Relaxed structures from a DFT study of a free-standing (110) film of 16 cation layers cut from polar orthorhombic (Pca21) ZrO2; polar axis c, bare

They can include metastable forms, forms that only their symmetry keeps from distorting, and reference structures, such as a clean host or a free molecule. Many lattices were held, and may come from another functional. Learned potentials proposed many of the starting structures, and made any amorphous part.

A film (64 O and 32 Zr atoms), relaxed in r2SCAN+rVV10:
96
Lattice="5.0847 0 0 0 7.3097 0 0 0 41.7" pbc="T T F"
O 2.883 0.878 7.02
O 0.031 5.267 6.986
O 2.484 5.384 7.185
Zr 1.221 3.68 7.419
O 0.38 1.767 7.524
Zr 1.318 7.061 7.456
O 3.026 3.277 8.332
Zr 3.765 1.435 8.78
Zr 3.788 5.256 8.752
O 5.059 6.949 9.086
O 0.486 4.071 9.199
O 2.497 7.024 9.211
O 5.064 1.781 10.585
O 3.076 4.669 10.629
O 2.517 1.889 10.73
Zr 1.221 0.073 10.896
Zr 1.267 3.558 11.05
O 0.539 5.546 11.488
O 3.079 7.058 11.958
Zr 3.787 1.711 12.435
Zr 3.79 5.253 12.564
O 5.071 3.39 12.735
O 0.539 0.643 12.814
O 2.529 3.527 12.843
O 3.095 1.157 14.284
O 5.07 5.573 14.254
O 2.527 5.7 14.386
Zr 1.248 3.855 14.525
Zr 1.256 0.076 14.645
O 0.56 2.045 15.159
O 3.097 3.549 15.6
Zr 3.794 5.52 16.106
Zr 3.795 1.744 16.232
O 5.074 7.2 16.365
O 2.531 0.026 16.49
O 0.553 4.446 16.46
O 5.073 2.063 17.908
O 3.097 4.956 17.938
O 2.531 2.196 18.036
Zr 1.253 0.345 18.164
Zr 1.256 3.88 18.288
O 0.556 5.85 18.8
O 3.098 0.041 19.248
Zr 3.796 2.012 19.759
Zr 3.797 5.545 19.885
O 5.075 3.694 20.011
O 0.555 0.936 20.109
O 2.532 3.83 20.141
O 3.097 1.448 21.588
O 5.075 5.864 21.558
O 2.533 6 21.686
Zr 1.254 4.147 21.814
Zr 1.255 0.372 21.937
O 0.554 2.343 22.448
O 3.099 3.844 22.897
Zr 3.798 5.816 23.409
Zr 3.795 2.039 23.533
O 5.073 0.189 23.66
O 2.531 0.323 23.791
O 0.555 4.738 23.76
O 5.073 2.36 25.208
O 3.096 5.251 25.238
O 2.532 2.497 25.332
Zr 1.253 0.642 25.466
Zr 1.253 4.175 25.592
O 0.555 6.147 26.095
O 3.104 0.342 26.536
Zr 3.799 2.311 27.052
Zr 3.791 5.842 27.171
O 5.07 3.996 27.311
O 0.554 1.23 27.413
O 2.529 4.125 27.444
O 3.083 1.745 28.883
O 5.072 6.172 28.854
O 2.53 6.309 28.961
Zr 1.249 4.446 29.133
Zr 1.246 0.677 29.263
O 0.537 2.642 29.737
O 3.084 4.155 30.206
Zr 3.81 6.144 30.646
Zr 3.765 2.317 30.801
O 5.06 0.501 30.966
O 2.523 0.61 31.113
O 0.536 5.033 31.068
O 5.04 2.68 32.485
O 3.032 5.628 32.498
O 2.517 2.754 32.611
Zr 1.225 0.961 32.919
Zr 1.248 4.449 32.943
O 0.486 6.426 33.364
O 2.93 0.626 34.169
Zr 3.862 2.643 34.241
Zr 3.767 6.02 34.278
O 5.03 4.319 34.511
O 0.347 1.52 34.678
O 2.577 4.434 34.714
